Relaxed structures from a DFT study of an N vacancy near the interface of pseudomorphic Al0.5Ga0.5N on GaN(0001)

They can include metastable forms and reference structures, such as a clean host or a free molecule. Learned potentials proposed many of the starting structures, and made any amorphous part.

A periodic cell (Al80Ga240N319, charge +3), relaxed in HSE06:
639
Lattice="12.7344 11.0283 0 -12.7344 11.0283 0 0 0 25.6158" pbc="T T T"
N 0.001 1.84 0.737
N -4.777 4.594 0.687
N -1.59 4.596 0.737
N 1.588 4.594 0.693
N 4.776 4.596 0.732
N -6.37 7.351 0.684
N -3.182 7.353 0.732
N -0.003 7.35 0.689
N 3.184 7.353 0.732
N 6.364 7.351 0.684
N -11.141 10.111 0.732
N -7.962 10.108 0.684
N -4.774 10.111 0.728
N -1.595 10.109 0.683
N 1.593 10.111 0.728
N 4.773 10.108 0.683
N 7.96 10.11 0.729
N 11.14 10.109 0.687
N -9.554 12.866 0.69
N -6.366 12.868 0.729
N -3.186 12.865 0.681
N 0.001 12.868 0.725
N 3.181 12.866 0.681
N 6.368 12.868 0.728
N 9.549 12.866 0.69
N -4.778 15.623 0.682
N -1.591 15.625 0.725
N 1.589 15.623 0.68
N 4.776 15.625 0.727
N -3.182 18.382 0.727
N -0.003 18.379 0.682
N 3.185 18.382 0.727
Ga -3.19 3.674 1.34
Ga 3.179 3.674 1.34
Ga -4.783 6.432 1.335
Ga 1.587 6.431 1.34
Ga 4.781 6.437 1.349
Ga -9.546 9.192 1.348
Ga -6.373 9.188 1.334
Ga -3.179 9.195 1.348
Ga -0.006 9.19 1.334
Ga 3.188 9.195 1.348
Ga 6.361 9.188 1.334
Ga 9.554 9.192 1.348
Ga -7.963 11.944 1.335
Ga -1.597 11.946 1.333
Ga 4.768 11.945 1.333
Ga 7.961 11.95 1.348
Ga 11.137 11.944 1.34
Ga -4.77 11.951 1.347
Ga 1.596 11.952 1.346
Ga -6.361 14.707 1.347
Ga -3.188 14.702 1.332
Ga 0.004 14.708 1.345
Ga 3.177 14.702 1.332
Ga 6.369 14.707 1.347
Ga -4.78 17.458 1.333
Ga -1.587 17.463 1.346
Ga 1.586 17.458 1.333
Ga 4.779 17.464 1.347
Ga -0.006 20.214 1.335
Ga 0.004 3.679 1.357
Ga -1.588 6.437 1.353
Ga -11.138 11.949 1.353
N -3.186 3.676 3.306
N 0.001 3.677 3.32
N 3.18 3.676 3.306
N -4.779 6.433 3.297
N -1.591 6.433 3.314
N 1.589 6.431 3.306
N 4.777 6.435 3.306
N -9.549 9.191 3.305
N -6.37 9.19 3.296
N -3.183 9.193 3.305
N -0.003 9.191 3.297
N 3.184 9.193 3.305
N 6.364 9.189 3.296
N 9.551 9.191 3.305
N -11.143 11.949 3.314
N -7.961 11.946 3.297
N -4.774 11.949 3.303
N -1.594 11.947 3.294
N 1.592 11.949 3.302
N 4.772 11.947 3.295
N 7.959 11.948 3.305
N 11.141 11.946 3.306
N -6.365 14.705 3.304
N -3.186 14.703 3.294
N 0.001 14.706 3.301
N 3.18 14.704 3.294
N 6.367 14.705 3.304
N -4.778 17.46 3.295
N -1.591 17.462 3.302
N 1.589 17.46 3.294
N 4.776 17.463 3.303
N -0.003 20.216 3.297
Ga -0.002 1.837 3.933
Ga -4.78 4.598 3.928
Ga -1.595 4.596 3.933
Ga 1.593 4.597 3.937
Ga 4.778 4.597 3.925
Ga -6.37 7.354 3.929
Ga -3.189 7.355 3.925
Ga 0 7.358 3.928
Ga 3.185 7.355 3.925
Ga 6.369 7.354 3.929
Ga -11.144 10.104 3.925
Ga -7.958 10.109 3.929
Ga -4.778 10.11 3.926
Ga -1.592 10.113 3.929
Ga 1.59 10.112 3.926
Ga 4.776 10.111 3.929
Ga 7.956 10.107 3.926
Ga 11.142 10.105 3.928
Ga -9.547 12.865 3.928
Ga -6.367 12.866 3.926
Ga -3.183 12.868 3.928
Ga -0.002 12.867 3.925
Ga 3.183 12.868 3.928
Ga 6.363 12.866 3.925
Ga 9.547 12.865 3.928
Ga -4.773 15.624 3.928
Ga -1.593 15.622 3.925
Ga 1.591 15.623 3.928
Ga 4.771 15.623 3.925
Ga -3.185 18.378 3.925
Ga 0 18.378 3.929
Ga 3.181 18.378 3.925
N -0.002 1.839 5.913
N -4.781 4.597 5.892
N -1.593 4.595 5.913
N 1.59 4.595 5.915
N 4.778 4.597 5.891
N -6.37 7.353 5.891
N -3.189 7.355 5.89
N -0.001 7.357 5.893
N 3.186 7.355 5.891
N 6.368 7.353 5.891
N -11.144 10.104 5.89
N -7.96 10.108 5.892
N -4.778 10.11 5.889
N -1.593 10.111 5.891
N 1.591 10.111 5.89
N 4.775 10.111 5.891
N 7.957 10.108 5.89
N 11.141 10.104 5.892
N -9.548 12.865 5.894
N -6.368 12.866 5.89
N -3.184 12.867 5.889
N -0.002 12.867 5.887
N 3.182 12.867 5.889
N 6.364 12.866 5.889
N 9.546 12.864 5.893
N -4.774 15.623 5.89
N -1.593 15.623 5.887
N 1.59 15.623 5.889
N 4.772 15.623 5.888
N -3.185 18.378 5.888
N -0.001 18.379 5.891
N 3.182 18.378 5.889
Ga -3.199 3.672 6.504
Ga -0.002 3.676 6.519
Ga 3.197 3.672 6.505
Ga -4.781 6.436 6.515
Ga -1.597 6.448 6.504
Ga 1.594 6.448 6.505
Ga 4.778 6.436 6.514
Ga -9.549 9.184 6.515
Ga -6.367 9.19 6.516
Ga -3.187 9.197 6.515
Ga -0.001 9.2 6.515
Ga 3.183 9.197 6.514
Ga 6.365 9.19 6.515
Ga 9.546 9.184 6.514
Ga -11.133 11.936 6.504
Ga -7.953 11.944 6.515
Ga -4.774 11.949 6.515
Ga 4.771 11.949 6.515
Ga 7.95 11.943 6.514
Ga 11.13 11.937 6.504
Ga -1.592 11.951 6.516
Ga 1.589 11.951 6.516
Ga -6.362 14.703 6.514
Ga -3.182 14.704 6.516
Ga -0.002 14.704 6.516
Ga 3.18 14.705 6.516
Ga 6.358 14.704 6.514
Ga -4.775 17.46 6.515
Ga -1.593 17.458 6.515
Ga 1.591 17.459 6.516
Ga 4.772 17.46 6.515
Ga -0.001 20.212 6.515
N -3.204 3.67 8.477
N 3.2 3.671 8.479
N -4.778 6.435 8.481
N 4.775 6.434 8.483
N -1.597 6.452 8.48
N 1.595 6.451 8.479
N -9.548 9.185 8.482
N -6.367 9.19 8.479
N -3.186 9.196 8.482
N -0.001 9.195 8.48
N 3.183 9.197 8.482
N 6.364 9.19 8.479
N 9.544 9.184 8.482
N -11.13 11.934 8.48
N -7.957 11.945 8.481
N -4.775 11.949 8.48
N -1.592 11.949 8.478
N 1.589 11.949 8.48
N 4.772 11.949 8.478
N 7.953 11.945 8.482
N 11.127 11.933 8.477
N -6.363 14.703 8.482
N -3.182 14.704 8.477
N -0.002 14.704 8.48
N 3.18 14.704 8.477
N 6.359 14.703 8.481
N -4.777 17.46 8.478
N -1.593 17.46 8.48
N 1.591 17.46 8.479
N 4.774 17.46 8.481
N -0.001 20.216 8.481
N -0.002 3.676 8.557
Ga -0.003 1.775 9.041
Ga -1.648 4.625 9.04
Ga 1.644 4.626 9.043
Ga -4.798 4.601 9.101
Ga 4.794 4.599 9.104
Ga -6.374 7.355 9.104
Ga -3.2 7.368 9.104
Ga 0 7.368 9.1
Ga 3.196 7.368 9.104
Ga 6.373 7.355 9.104
Ga -11.139 10.088 9.104
Ga -7.956 10.106 9.104
Ga -4.78 10.114 9.106
Ga -1.593 10.118 9.104
Ga 1.59 10.117 9.107
Ga 4.778 10.116 9.103
Ga 7.953 10.104 9.106
Ga 11.136 10.088 9.101
Ga -9.538 12.86 9.1
Ga -6.363 12.865 9.106
Ga -3.181 12.869 9.105
Ga -0.003 12.869 9.109
Ga 3.181 12.869 9.105
Ga 6.358 12.865 9.106
Ga 9.537 12.859 9.098
Ga -4.767 15.623 9.103
Ga -1.592 15.621 9.108
Ga 1.589 15.622 9.106
Ga 4.764 15.622 9.106
Ga -3.186 18.372 9.106
Ga 0 18.372 9.105
Ga 3.181 18.372 9.107
N -0.006 1.809 11.073
N -4.782 4.598 11.069
N -1.621 4.606 11.073
N 1.613 4.608 11.075
N 4.777 4.596 11.075
N -6.369 7.354 11.069
N -3.191 7.353 11.076
N 0.002 7.353 11.073
N 3.184 7.355 11.075
N 6.371 7.354 11.069
N -11.146 10.104 11.076
N -7.958 10.111 11.069
N -4.782 10.11 11.072
N -1.59 10.111 11.068
N 1.587 10.109 11.073
N 4.779 10.114 11.066
N 7.955 10.108 11.073
N 11.141 10.104 11.069
N -9.55 12.868 11.073
N -6.371 12.864 11.073
N -3.182 12.867 11.067
N -0.004 12.866 11.073
N 3.184 12.868 11.067
N 6.363 12.865 11.072
N 9.55 12.867 11.072
N -4.77 15.624 11.065
N -1.594 15.622 11.072
N 1.591 15.625 11.067
N 4.767 15.622 11.071
N -3.187 18.374 11.072
N 0.001 18.38 11.069
N 3.179 18.376 11.072
Ga -0.003 3.675 11.168
Ga -3.216 3.666 11.682
Ga 3.207 3.667 11.689
Ga -4.788 6.437 11.701
Ga 4.785 6.44 11.69
Ga -1.595 6.459 11.674
Ga 1.595 6.46 11.689
Ga -9.542 9.181 11.688
Ga -6.369 9.189 11.707
Ga -3.185 9.205 11.687
Ga -0.003 9.205 11.708
Ga 3.187 9.207 11.686
Ga 6.361 9.19 11.706
Ga 9.54 9.178 11.689
Ga -11.123 11.932 11.674
Ga -7.95 11.939 11.707
Ga 4.767 11.949 11.706
Ga 7.945 11.941 11.696
Ga 11.117 11.926 11.682
Ga -4.77 11.95 11.695
Ga -1.594 11.952 11.708
Ga 1.59 11.955 11.697
Ga -6.351 14.702 11.686
Ga -3.181 14.702 11.707
Ga 0 14.706 11.697
Ga 3.174 14.703 11.707
Ga 6.35 14.702 11.689
Ga -4.776 17.456 11.706
Ga -1.591 17.457 11.697
Ga 1.588 17.455 11.707
Ga 4.773 17.459 11.695
Ga -0.004 20.205 11.702
N -1.555 6.459 13.643
N -9.507 9.199 13.648
N -3.153 9.224 13.648
N 3.215 9.234 13.646
N 9.56 9.193 13.648
N -11.102 11.966 13.643
N -6.313 14.712 13.646
N 6.375 14.714 13.647
N -3.24 3.651 13.668
N 3.181 3.657 13.67
N -4.804 6.415 13.68
N 1.574 6.441 13.67
N 4.806 6.452 13.655
N -6.395 9.174 13.678
N -0.031 9.169 13.679
N 6.331 9.175 13.678
N -7.993 11.932 13.68
N -1.621 11.931 13.678
N 4.743 11.935 13.677
N 11.092 11.912 13.668
N -4.744 11.967 13.653
N 1.619 11.968 13.653
N 7.988 11.965 13.655
N -3.207 14.686 13.677
N 0.03 14.724 13.653
N 3.146 14.687 13.677
N -4.81 17.438 13.677
N 1.562 17.445 13.678
N -1.563 17.48 13.654
N 4.808 17.475 13.653
N -0.032 20.203 13.68
Al -4.854 4.6 14.263
Ga 4.869 4.607 14.279
Al -6.38 7.357 14.263
Ga -3.227 7.415 14.28
Al 0.004 7.373 14.279
Ga 3.239 7.428 14.28
Al 6.379 7.358 14.263
Ga -11.111 10.04 14.28
Al 11.107 10.04 14.263
Al -7.952 10.106 14.263
Ga -4.779 10.124 14.277
Al -1.59 10.121 14.263
Ga 1.59 10.127 14.277
Al 4.78 10.126 14.262
Ga 7.95 10.105 14.277
Al -9.532 12.861 14.279
Ga -6.355 12.861 14.277
Al -3.18 12.867 14.261
Ga 0.001 12.874 14.276
Al 3.177 12.869 14.261
Ga 6.357 12.864 14.278
Al 9.524 12.852 14.28
Al -4.756 15.62 14.262
Ga -1.586 15.622 14.276
Al 1.586 15.621 14.262
Ga 4.756 15.623 14.276
Ga -3.187 18.364 14.276
Al -0.003 18.365 14.263
Ga 3.189 18.366 14.276
Ga -0.004 1.42 14.401
Ga -1.956 4.802 14.401
Al 1.99 4.825 14.401
N 1.562 4.578 16.148
N 0.027 1.852 16.224
N -4.806 4.575 16.153
N -1.567 4.613 16.224
N 4.801 4.611 16.229
N -6.398 7.332 16.156
N -0.032 7.335 16.162
N 6.333 7.333 16.156
N -3.152 7.366 16.228
N 3.21 7.367 16.229
N -11.115 10.131 16.228
N -7.992 10.09 16.156
N -4.747 10.125 16.231
N -1.625 10.09 16.156
N 1.62 10.126 16.232
N 4.742 10.091 16.156
N 7.986 10.125 16.232
N 11.108 10.095 16.153
N -9.582 12.847 16.162
N -3.217 12.848 16.156
N 3.15 12.849 16.156
N 9.515 12.847 16.163
N -6.339 12.883 16.232
N 0.028 12.884 16.232
N 6.395 12.884 16.232
N -4.808 15.605 16.156
N -1.564 15.641 16.232
N 1.558 15.607 16.157
N 4.803 15.641 16.231
N -3.156 18.397 16.231
N -0.033 18.365 16.156
N 3.212 18.399 16.231
Ga -3.232 3.646 16.847
Ga 3.209 3.646 16.845
Al 0.008 3.682 16.797
Ga -4.793 6.432 16.815
Al 4.788 6.441 16.811
Al -1.582 6.474 16.835
Ga 1.577 6.471 16.845
Al -9.538 9.186 16.808
Ga -6.374 9.184 16.81
Al -3.179 9.204 16.808
Ga -0.011 9.206 16.815
Al 3.19 9.207 16.809
Ga 6.354 9.184 16.811
Al 9.547 9.185 16.808
Al -11.103 11.935 16.835
Ga -7.952 11.932 16.815
Ga -1.601 11.948 16.808
Ga 4.759 11.945 16.81
Al 7.946 11.941 16.81
Ga 11.092 11.921 16.846
Al -4.765 11.952 16.804
Al 1.596 11.957 16.803
Al -6.349 14.704 16.809
Ga -3.189 14.699 16.808
Al 0.005 14.709 16.802
Ga 3.169 14.699 16.808
Al 6.359 14.705 16.808
Ga -4.783 17.454 16.81
Al -1.587 17.462 16.803
Ga 1.582 17.453 16.808
Al 4.779 17.463 16.804
Ga -0.011 20.203 16.815
N 0.034 3.696 18.671
N -1.557 6.451 18.703
N 4.807 6.452 18.695
N -9.519 9.213 18.694
N -3.149 9.207 18.694
N 3.217 9.208 18.695
N 9.586 9.213 18.694
N -11.11 11.97 18.703
N -4.743 11.967 18.693
N 1.626 11.966 18.693
N 7.994 11.968 18.695
N -6.336 14.725 18.695
N 0.034 14.725 18.692
N 6.403 14.725 18.694
N -1.558 17.483 18.692
N 4.81 17.482 18.693
N -3.214 3.658 18.774
N 3.15 3.658 18.771
N -4.806 6.414 18.763
N 1.559 6.414 18.771
N -6.4 9.172 18.762
N -0.032 9.17 18.764
N 6.335 9.172 18.762
N -7.993 11.93 18.764
N -1.624 11.928 18.761
N 4.744 11.929 18.762
N 11.111 11.931 18.773
N -3.216 14.686 18.761
N 3.152 14.687 18.762
N -4.808 17.444 18.762
N 1.56 17.445 18.761
N -0.032 20.204 18.762
Al -4.79 4.596 19.349
Al 1.585 4.592 19.349
Al -6.377 7.35 19.34
Al 6.364 7.35 19.341
Al -7.965 10.104 19.342
Ga -4.768 10.116 19.342
Al -1.599 10.109 19.341
Ga 1.6 10.119 19.344
Al 4.77 10.108 19.34
Ga 7.966 10.112 19.344
Al 11.136 10.098 19.349
Ga -6.356 12.871 19.344
Al -3.189 12.864 19.337
Ga 0.008 12.873 19.338
Al 3.176 12.864 19.338
Ga 6.371 12.872 19.344
Al -4.779 15.621 19.339
Ga -1.583 15.628 19.338
Al 1.585 15.62 19.336
Ga 4.78 15.629 19.34
Ga -3.175 18.383 19.341
Al -0.007 18.374 19.339
Ga 3.191 18.383 19.341
Ga 0.009 1.844 19.354
Ga -1.583 4.601 19.354
Ga 4.792 4.604 19.352
Ga -3.182 7.362 19.351
Al -0.007 7.357 19.355
Ga 3.199 7.363 19.352
Ga -11.134 10.107 19.351
Al -9.551 12.859 19.355
Al 9.536 12.859 19.357
N -4.809 4.575 21.232
N 1.553 4.573 21.229
N -6.401 7.332 21.227
N -0.035 7.331 21.234
N 6.33 7.332 21.227
N -7.995 10.09 21.228
N -1.627 10.088 21.227
N 4.739 10.089 21.227
N 11.107 10.091 21.232
N -9.587 12.847 21.234
N -3.219 12.846 21.225
N 3.148 12.846 21.225
N 9.516 12.847 21.235
N -4.812 15.604 21.226
N 1.557 15.604 21.224
N -0.035 18.363 21.226
N 0.029 1.859 21.299
N -1.56 4.611 21.299
N 4.803 4.613 21.301
N -3.153 7.369 21.3
N 3.212 7.369 21.301
N -11.113 10.129 21.3
N -4.745 10.126 21.296
N 1.621 10.126 21.297
N 7.989 10.128 21.297
N -6.338 12.884 21.297
N 0.03 12.884 21.294
N 6.398 12.884 21.297
N -1.562 15.642 21.294
N 4.806 15.641 21.295
N -3.154 18.4 21.295
N 3.214 18.4 21.295
Ga -3.196 3.671 21.88
Al 0.005 3.68 21.884
Ga 3.173 3.671 21.879
Ga -4.788 6.429 21.876
Al -1.587 6.438 21.879
Ga 1.581 6.428 21.879
Al 4.782 6.438 21.877
Al -9.545 9.193 21.873
Ga -6.377 9.184 21.871
Al -3.178 9.195 21.874
Ga -0.011 9.188 21.875
Al 3.188 9.195 21.874
Ga 6.355 9.184 21.871
Al 9.554 9.193 21.874
Ga -7.967 11.94 21.876
Ga -1.602 11.943 21.869
Ga 4.763 11.942 21.87
Al 7.961 11.949 21.877
Ga 11.131 11.94 21.88
Al -11.137 11.95 21.879
Al -4.769 11.951 21.871
Al 1.596 11.952 21.87
Al -6.36 14.707 21.874
Ga -3.193 14.699 21.868
Al 0.005 14.708 21.868
Ga 3.172 14.699 21.868
Al 6.37 14.708 21.874
Ga -4.786 17.455 21.87
Al -1.587 17.464 21.869
Ga 1.581 17.455 21.869
Al 4.78 17.465 21.87
Ga -0.011 20.21 21.875
N -3.217 3.658 23.831
N 0.034 3.697 23.771
N 3.148 3.658 23.83
N -4.809 6.414 23.828
N 1.557 6.413 23.83
N -1.557 6.452 23.768
N 4.809 6.454 23.766
N -9.517 9.212 23.764
N -6.402 9.171 23.825
N -3.149 9.21 23.764
N -0.034 9.17 23.827
N 3.218 9.21 23.764
N 6.333 9.171 23.825
N 9.586 9.212 23.764
N -7.994 11.929 23.828
N -1.626 11.928 23.823
N 4.741 11.928 23.824
N 11.109 11.929 23.83
N -11.109 11.969 23.768
N -4.741 11.968 23.762
N 1.626 11.968 23.761
N 7.994 11.968 23.766
N -6.333 14.725 23.764
N -3.218 14.685 23.822
N 0.035 14.725 23.76
N 3.15 14.685 23.822
N 6.402 14.725 23.764
N -4.81 17.443 23.824
N 1.557 17.443 23.823
N -1.557 17.483 23.761
N 4.81 17.483 23.762
N -0.034 20.2 23.827
Ga 0.005 1.841 24.403
Al -4.781 4.594 24.406
Ga -1.587 4.599 24.403
Al 1.588 4.593 24.411
Ga 4.782 4.599 24.398
Al -6.373 7.351 24.402
Ga -3.179 7.357 24.397
Al -0.004 7.351 24.407
Ga 3.189 7.357 24.398
Al 6.364 7.351 24.403
Ga -11.137 10.112 24.397
Al -7.963 10.107 24.403
Ga -4.771 10.113 24.393
Al -1.596 10.109 24.402
Ga 1.597 10.114 24.394
Al 4.771 10.108 24.402
Ga 7.963 10.112 24.395
Al 11.138 10.107 24.405
Al -9.555 12.864 24.407
Ga -6.361 12.87 24.395
Al -3.187 12.865 24.4
Ga 0.005 12.871 24.391
Al 3.179 12.865 24.4
Ga 6.371 12.87 24.395
Al 9.546 12.864 24.408
Al -4.779 15.622 24.401
Ga -1.587 15.627 24.39
Al 1.587 15.621 24.399
Ga 4.779 15.627 24.392
Ga -3.178 18.383 24.393
Al -0.004 18.377 24.401
Ga 3.188 18.383 24.392
